Relaxed crystal structures

Sc6SiSe5 (C2/m), relaxed in r2SCAN:
{"group": "C2/m", "cell": {"a": 6.697, "b": 11.611, "c": 6.709, "beta": 109.38}, "sites": [["Sc", "4i", 0.236, 0, 0.7616], ["Sc", "8j", 0.2371, 0.1576, 0.2388], ["Si", "2a", 0, 0, 0], ["Se", "2d", 0, 0.5, 0.5], ["Se", "4g", 0, 0.3337, 0], ["Se", "4h", 0, 0.1707, 0.5]]}

ScCoSi (Pnma), relaxed in r2SCAN:
{"group": "Pnma", "cell": {"a": 6.445, "b": 3.979, "c": 6.789}, "sites": [["Sc", "4c", -0.0107, 0.25, 0.6958], ["Co", "4c", 0.1509, 0.25, 0.0593], ["Si", "4c", 0.7952, 0.25, 0.1104]]}

ZrCoSi (Pnma), relaxed in r2SCAN:
{"group": "Pnma", "cell": {"a": 6.448, "b": 3.896, "c": 7.056}, "sites": [["Zr", "4c", 0.0013, 0.25, 0.6955], ["Co", "4c", 0.1495, 0.25, 0.0657], ["Si", "4c", 0.7855, 0.25, 0.1052]]}

ScFeSi (Pnma), relaxed in r2SCAN:
{"group": "Pnma", "cell": {"a": 6.605, "b": 3.664, "c": 7.626}, "sites": [["Sc", "4c", 0.0315, 0.25, 0.677], ["Fe", "4c", 0.1324, 0.25, 0.0593], ["Si", "4c", 0.7695, 0.25, 0.1248]]}

Sc2CoSi2 (C2/m), relaxed in r2SCAN:
{"group": "C2/m", "cell": {"a": 9.822, "b": 3.961, "c": 9.419, "beta": 118.83}, "sites": [["Sc", "4i", 0.0009, 0, 0.3284], ["Sc", "4i", 0.1852, 0, 0.103], ["Co", "4i", 0.2728, 0, 0.6256], ["Si", "4i", 0.3543, 0, 0.432], ["Si", "4i", 0.4915, 0, 0.1256]]}

NbCoSi (Pnma), relaxed in r2SCAN:
{"group": "Pnma", "cell": {"a": 6.214, "b": 3.638, "c": 6.998}, "sites": [["Nb", "4c", 0.0192, 0.25, 0.6805], ["Co", "4c", 0.14, 0.25, 0.0634], ["Si", "4c", 0.776, 0.25, 0.1165]]}

Sc3MgCo4Si4 (Pm), relaxed in r2SCAN:
{"group": "Pm", "cell": {"a": 6.431, "b": 3.969, "c": 6.709, "beta": 91.01}, "sites": [["Mg", "1a", 0.995, 0, 0.694], ["Sc", "1b", 0.5108, 0.5, 0.1957], ["Sc", "1b", 0.0095, 0.5, 0.3173], ["Sc", "1a", 0.4911, 0, 0.8077], ["Co", "1a", 0.1503, 0, 0.0614], ["Co", "1b", 0.356, 0.5, 0.5627], ["Co", "1b", 0.8494, 0.5, 0.9468], ["Co", "1a", 0.6547, 0, 0.4449], ["Si", "1a", 0.7996, 0, 0.1164], ["Si", "1b", 0.7082, 0.5, 0.615], ["Si", "1b", 0.2014, 0.5, 0.8914], ["Si", "1a", 0.2985, 0, 0.3904]]}

LuCoSi (Pnma), relaxed in r2SCAN:
{"group": "Pnma", "cell": {"a": 6.66, "b": 4.096, "c": 6.905}, "sites": [["Lu", "4c", -0.0131, 0.25, 0.6946], ["Co", "4c", 0.1555, 0.25, 0.0663], ["Si", "4c", 0.8008, 0.25, 0.1029]]}

ScTiCo2Si2 (P21/m), relaxed in r2SCAN:
{"group": "P2_1/m", "cell": {"a": 6.272, "b": 3.894, "c": 6.758, "beta": 89.76}, "sites": [["Sc", "2e", -0.0044, 0.25, 0.698], ["Ti", "2e", 0.4914, 0.25, 0.8016], ["Co", "2e", 0.1603, 0.25, 0.0632], ["Co", "2e", 0.6501, 0.25, 0.4354], ["Si", "2e", 0.7785, 0.25, 0.1048], ["Si", "2e", 0.2943, 0.25, 0.389]]}

ScZrCo2Si2 (P21/m), relaxed in r2SCAN:
{"group": "P2_1/m", "cell": {"a": 6.458, "b": 3.977, "c": 6.882, "beta": 90.53}, "sites": [["Sc", "2e", -0.01, 0.25, 0.6976], ["Zr", "2e", 0.4892, 0.25, 0.8022], ["Co", "2e", 0.1568, 0.25, 0.065], ["Co", "2e", 0.6533, 0.25, 0.4342], ["Si", "2e", 0.794, 0.25, 0.1047], ["Si", "2e", 0.291, 0.25, 0.3959]]}

Fe2TiSi (Fm-3m), relaxed in PBEsol:
{"group": "Fm-3m", "cell": {"a": 5.627}, "sites": [["Ti", "4a", 0, 0, 0], ["Si", "4b", 0.5, 0.5, 0.5], ["Fe", "8c", 0.25, 0.25, 0.25]]}

CaNiSi (Pnma), relaxed in PBEsol:
{"group": "Pnma", "cell": {"a": 6.958, "b": 4.235, "c": 6.73}, "sites": [["Ca", "4c", -0.0135, 0.25, 0.6801], ["Ni", "4c", 0.1614, 0.25, 0.0839], ["Si", "4c", 0.8204, 0.25, 0.0979]]}

TaCoSi (Pnma), relaxed in PBEsol:
{"group": "Pnma", "cell": {"a": 6.158, "b": 3.623, "c": 6.96}, "sites": [["Ta", "4c", 0.02, 0.25, 0.6798], ["Co", "4c", 0.1413, 0.25, 0.0637], ["Si", "4c", 0.7753, 0.25, 0.1176]]}

LuZrCo2Si2 (P21/m), relaxed in PBEsol:
{"group": "P2_1/m", "cell": {"a": 6.522, "b": 3.935, "c": 6.913, "beta": 90.13}, "sites": [["Lu", "2e", -0.0043, 0.25, 0.6926], ["Zr", "2e", 0.4942, 0.25, 0.8093], ["Co", "2e", 0.1523, 0.25, 0.069], ["Co", "2e", 0.6459, 0.25, 0.433], ["Si", "2e", 0.7889, 0.25, 0.1024], ["Si", "2e", 0.2982, 0.25, 0.3932]]}

LuZrCo2Si2 (P21/m), relaxed in r2SCAN:
{"group": "P2_1/m", "cell": {"a": 6.576, "b": 4.026, "c": 6.938, "beta": 90.09}, "sites": [["Lu", "2e", -0.0103, 0.25, 0.6965], ["Zr", "2e", 0.4868, 0.25, 0.802], ["Co", "2e", 0.1613, 0.25, 0.0647], ["Co", "2e", 0.6505, 0.25, 0.4325], ["Si", "2e", 0.791, 0.25, 0.1013], ["Si", "2e", 0.2985, 0.25, 0.3963]]}

ScTiCo2Si2 (Pmn21), relaxed in r2SCAN:
{"group": "Pmn2_1", "cell": {"a": 3.895, "b": 6.268, "c": 6.768}, "sites": [["Sc", "2a", 0, 0.7433, 0.698], ["Ti", "2a", 0, 0.2417, 0.8007], ["Co", "2a", 0, 0.9068, 0.0676], ["Co", "2a", 0, 0.4033, 0.4406], ["Si", "2a", 0, 0.5418, 0.1123], ["Si", "2a", 0, 0.0333, 0.3953]]}

ScTiCo2Si2 (P21/c), relaxed in r2SCAN:
{"group": "P2_1/c", "cell": {"a": 7.77, "b": 6.78, "c": 6.257, "beta": 90.03}, "sites": [["Sc", "4e", 0.1261, 0.6961, 0.9975], ["Ti", "4e", 0.6222, 0.7013, 0.9926], ["Co", "4e", 0.1302, 0.0663, 0.1557], ["Co", "4e", 0.6207, 0.0651, 0.1497], ["Si", "4e", 0.1304, 0.1095, 0.7908], ["Si", "4e", 0.6207, 0.106, 0.781]]}

ScTiCo2Si2 (P21/m), relaxed in r2SCAN:
{"group": "P2_1/m", "cell": {"a": 9.208, "b": 3.899, "c": 9.218, "beta": 94.38}, "sites": [["Sc", "2e", 0.3993, 0.25, 0.0978], ["Sc", "2e", 0.0913, 0.25, 0.8975], ["Ti", "2e", 0.8959, 0.25, 0.5939], ["Ti", "2e", 0.6011, 0.25, 0.397], ["Co", "2e", 0.7914, 0.25, 0.8521], ["Co", "2e", 0.3008, 0.25, 0.3657], ["Co", "2e", 0.8646, 0.25, 0.3028], ["Co", "2e", 0.3545, 0.25, 0.7855], ["Si", "2e", 0.0963, 0.25, 0.2078], ["Si", "2e", 0.5832, 0.25, 0.6865], ["Si", "2e", 0.7013, 0.25, 0.0957], ["Si", "2e", 0.1923, 0.25, 0.5843]]}
